Relaxed structures: P63/mmc Sr(0001) on Pm-3m TiRu(111)

1 cell of Sr(0001) on 1 of TiRu(111), with [2-1-10] along [10-1]; the film is strained by +1.3% and +1.3% in the plane and −0.5% along its normal. The learned potential PET-MAD placed the film on the substrate, for up to three pairs of terminations. DFT then relaxed up to 6 Å on each side of the interface, with the rest of the substrate held and the rest of the film rigid, and the same atoms of each slab alone.

The interface (7 Ru, 4 Sr and 7 Ti atoms), relaxed in r2SCAN+rVV10:
18
Lattice="4.3326 0 0 -2.1663 3.7521 0 0 0 38.4" pbc="T T F"
Ti 0 2.5 7.487
Ru 2.166 1.249 8.339
Ti 0 0.001 9.033
Ru -0.001 2.501 9.988
Ti 2.166 1.251 10.843
Ru -2.166 3.752 11.752
Ti 0 2.501 12.636
Ru 2.166 1.251 13.52
Ti 0 0 14.411
Ru -0.004 2.504 15.268
Ti 2.166 1.251 16.191
Ru 4.328 0.003 16.995
Ti 0 2.502 17.924
Ru 2.154 1.259 18.605
Sr 4.328 0.004 20.512
Sr 2.153 1.272 24.169
Sr 0.002 0.018 27.614
Sr 2.169 1.262 31.046

The slab of Pm-3m TiRu(111) alone (7 Ru and 7 Ti atoms), relaxed in r2SCAN+rVV10:
14
Lattice="4.3326 0 0 -2.1663 3.7521 0 0 0 25.6" pbc="T T F"
Ti 0 2.5 7.263
Ru 2.166 1.249 8.116
Ti 0 0.001 8.809
Ru -0.001 2.501 9.764
Ti 2.166 1.251 10.62
Ru -2.166 3.752 11.529
Ti 0 2.501 12.412
Ru 2.166 1.251 13.297
Ti 4.328 0.003 14.188
Ru -0.004 2.504 15.058
Ti 2.158 1.256 15.98
Ru 4.32 0.007 16.799
Ti -0.002 2.503 17.669
Ru 2.147 1.262 18.347

The strained slab of P63/mmc Sr(0001) alone (4 Sr atoms), relaxed in r2SCAN+rVV10:
4
Lattice="4.3326 0 0 -2.1663 3.7521 0 0 0 24" pbc="T T F"
Sr 0.005 0.038 6.821
Sr 2.165 1.274 10.252
Sr 0.004 0.039 13.747
Sr 2.171 1.282 17.179

The interface (7 Ru, 4 Sr and 7 Ti atoms), relaxed in r2SCAN+rVV10:
18
Lattice="4.3326 0 0 -2.1663 3.7521 0 0 0 38.4" pbc="T T F"
Ru 2.169 1.251 7.35
Ti 2.166 3.748 7.969
Ru -0.001 2.502 8.91
Ti 2.166 1.249 9.685
Ru 2.166 3.751 10.625
Ti 0 2.501 11.482
Ru 2.166 1.251 12.389
Ti 0 0 13.273
Ru -0.002 2.503 14.142
Ti 2.165 1.252 15.03
Ru 4.329 0.003 15.907
Ti -0.006 2.506 16.848
Ru 2.162 1.255 17.654
Ti 4.327 0.006 18.379
Sr -0.011 2.512 20.573
Sr -0.005 0.015 24.152
Sr -0.008 2.526 27.609
Sr -0.007 0.017 31.041

The slab of Pm-3m TiRu(111) alone (7 Ru and 7 Ti atoms), relaxed in r2SCAN+rVV10:
14
Lattice="4.3326 0 0 -2.1663 3.7521 0 0 0 25.6" pbc="T T F"
Ru 2.169 1.251 7.267
Ti 2.166 3.748 7.886
Ru -0.001 2.502 8.827
Ti 2.166 1.249 9.602
Ru 2.166 3.751 10.542
Ti 0 2.501 11.399
Ru 2.166 1.251 12.306
Ti 0 0 13.19
Ru -0.004 2.504 14.059
Ti 2.164 1.252 14.949
Ru 4.326 0.004 15.837
Ti -0.005 2.505 16.78
Ru 2.161 1.255 17.495
Ti 4.316 0.01 18.335
